Relaxed crystal structures

PbLa2Te4 (I-42d), relaxed in r2SCAN+rVV10:
{"group": "I-42d", "cell": {"a": 9.704, "c": 9.738}, "sites": [["Pb", "4a", 0, 0, 0], ["La", "8d", 0.3685, 0.25, 0.125], ["Te", "16e", 0.0741, 0.1757, 0.3043]]}

La2GeTe4 (C2/m), relaxed in r2SCAN+rVV10:
{"group": "C2/m", "cell": {"a": 15.614, "b": 4.519, "c": 8.144, "beta": 118.78}, "sites": [["La", "4i", 0.2758, 0, 0.2854], ["Ge", "2a", 0, 0, 0], ["Te", "4i", 0.11, 0, 0.4183], ["Te", "4i", 0.371, 0, 0.0101]]}

PbLa2Te4 (C2/m), relaxed in r2SCAN+rVV10:
{"group": "C2/m", "cell": {"a": 16.581, "b": 4.616, "c": 8.121, "beta": 116.68}, "sites": [["La", "4i", 0.2713, 0, 0.2815], ["Pb", "2a", 0, 0, 0], ["Te", "4i", 0.1214, 0, 0.4404], ["Te", "4i", 0.3614, 0, 0.0037]]}

Sc2GeTe4 (I-42d), relaxed in r2SCAN+rVV10:
{"group": "I-42d", "cell": {"a": 9.95, "c": 8.363}, "sites": [["Ge", "4a", 0, 0, 0], ["Sc", "8d", 0.259, 0.25, 0.125], ["Te", "16e", 0.047, 0.231, 0.3667]]}

La2GeTe4 (I-42d), relaxed in r2SCAN+rVV10:
{"group": "I-42d", "cell": {"a": 9.463, "c": 9.762}, "sites": [["Ge", "4a", 0, 0, 0], ["La", "8d", 0.3736, 0.25, 0.125], ["Te", "16e", 0.071, 0.1875, 0.2999]]}

PbSc2Te4 (I41/amd), relaxed in r2SCAN+rVV10:
{"group": "I4_1/amd", "origin": 2, "cell": {"a": 9.53, "c": 9.74}, "sites": [["Pb", "4a", 0, 0.75, 0.125], ["Sc", "8d", 0, 0, 0.5], ["Te", "16h", 0, 0.0633, 0.2097]]}
